Relaxed structures from a DFT study of atomic N adsorbed on Co(0001)

They can include metastable forms and reference structures, such as a clean host or a free molecule. Learned potentials proposed many of the starting structures, and made any amorphous part.

A slab (Co64N, net moment 102.1 μB), relaxed in rev-vdW-DF2 with the first 32 atoms held:
65
Lattice="9.913 0 0 -4.9565 8.5849 0 0 0 20" pbc="T T F"
Co 0 1.431 6
Co 2.478 1.431 6
Co 4.957 1.431 6
Co 7.435 1.431 6
Co -1.239 3.577 6
Co 1.239 3.577 6
Co 3.717 3.577 6
Co 6.196 3.577 6
Co -2.478 5.723 6
Co 0 5.723 6
Co 2.478 5.723 6
Co 4.957 5.723 6
Co -3.717 7.87 6
Co -1.239 7.87 6
Co 1.239 7.87 6
Co 3.717 7.87 6
Co 1.239 0.715 8.001
Co 3.717 0.715 8.001
Co 6.196 0.715 8.001
Co 8.674 0.715 8.001
Co 0 2.862 8.001
Co 2.478 2.862 8.001
Co 4.957 2.862 8.001
Co 7.435 2.862 8.001
Co -1.239 5.008 8.001
Co 1.239 5.008 8.001
Co 3.717 5.008 8.001
Co 6.196 5.008 8.001
Co -2.478 7.154 8.001
Co 0 7.154 8.001
Co 2.478 7.154 8.001
Co 4.957 7.154 8.001
Co 0.005 1.428 10.038
Co 2.485 1.42 10.048
Co 4.962 1.421 10.046
Co 7.443 1.428 10.036
Co -1.234 3.57 10.036
Co 1.247 3.573 10.035
Co 3.724 3.572 10.033
Co 6.2 3.574 10.035
Co -2.467 5.722 10.046
Co 0.003 5.722 10.048
Co 2.484 5.718 10.033
Co 4.964 5.719 10.033
Co -3.705 7.868 10.049
Co -1.232 7.866 10.011
Co 1.241 7.865 10.047
Co 3.724 7.864 10.035
Co 1.205 0.736 11.978
Co 6.24 0.735 11.975
Co 8.679 0.708 11.977
Co 3.726 0.773 12.044
Co 0.008 2.861 11.977
Co 2.481 2.862 11.975
Co 4.961 2.863 11.974
Co 7.436 2.86 11.977
Co -1.235 4.959 11.975
Co 1.246 5.003 11.975
Co 3.721 5.006 11.972
Co 6.197 5.002 11.974
Co -2.525 7.116 12.042
Co 0.052 7.123 12.044
Co 2.485 7.15 11.974
Co 4.958 7.15 11.975
N -1.244 7.871 12.967

A slab (Co64N, net moment 102.7 μB), relaxed in rev-vdW-DF2 with the first 32 atoms held:
65
Lattice="9.913 0 0 -4.9565 8.5849 0 0 0 20" pbc="T T F"
Co 0 1.431 6
Co 2.478 1.431 6
Co 4.957 1.431 6
Co 7.435 1.431 6
Co -1.239 3.577 6
Co 1.239 3.577 6
Co 3.717 3.577 6
Co 6.196 3.577 6
Co -2.478 5.723 6
Co 0 5.723 6
Co 2.478 5.723 6
Co 4.957 5.723 6
Co -3.717 7.87 6
Co -1.239 7.87 6
Co 1.239 7.87 6
Co 3.717 7.87 6
Co 1.239 0.715 8.001
Co 3.717 0.715 8.001
Co 6.196 0.715 8.001
Co 8.674 0.715 8.001
Co 0 2.862 8.001
Co 2.478 2.862 8.001
Co 4.957 2.862 8.001
Co 7.435 2.862 8.001
Co -1.239 5.008 8.001
Co 1.239 5.008 8.001
Co 3.717 5.008 8.001
Co 6.196 5.008 8.001
Co -2.478 7.154 8.001
Co 0 7.154 8.001
Co 2.478 7.154 8.001
Co 4.957 7.154 8.001
Co 0.007 1.427 10.025
Co 4.964 1.427 10.021
Co 7.442 1.427 10.044
Co -1.233 3.573 10.044
Co 1.244 3.574 10.028
Co 3.726 3.574 10.027
Co 6.202 3.573 10.041
Co -2.471 5.719 10.021
Co 0.006 5.718 10.029
Co 2.485 5.719 10.033
Co 4.964 5.718 10.027
Co 1.247 7.868 10.029
Co 3.722 7.867 10.028
Co 2.483 1.428 10.053
Co -3.712 7.867 10.053
Co -1.231 7.865 10.051
Co 6.196 0.712 11.971
Co 8.682 0.711 11.972
Co 0.008 2.857 11.972
Co 2.482 2.893 11.969
Co 4.958 2.857 11.969
Co 7.44 2.858 11.982
Co -1.236 5.01 11.971
Co 1.242 5.006 11.966
Co 3.721 5.006 11.967
Co 6.2 5.009 11.969
Co 0.031 7.136 11.971
Co 4.931 7.136 11.969
Co 2.482 7.152 11.966
Co 1.22 0.727 12.086
Co 3.746 0.735 12.081
Co -2.481 7.119 12.081
N -2.459 8.573 13.075
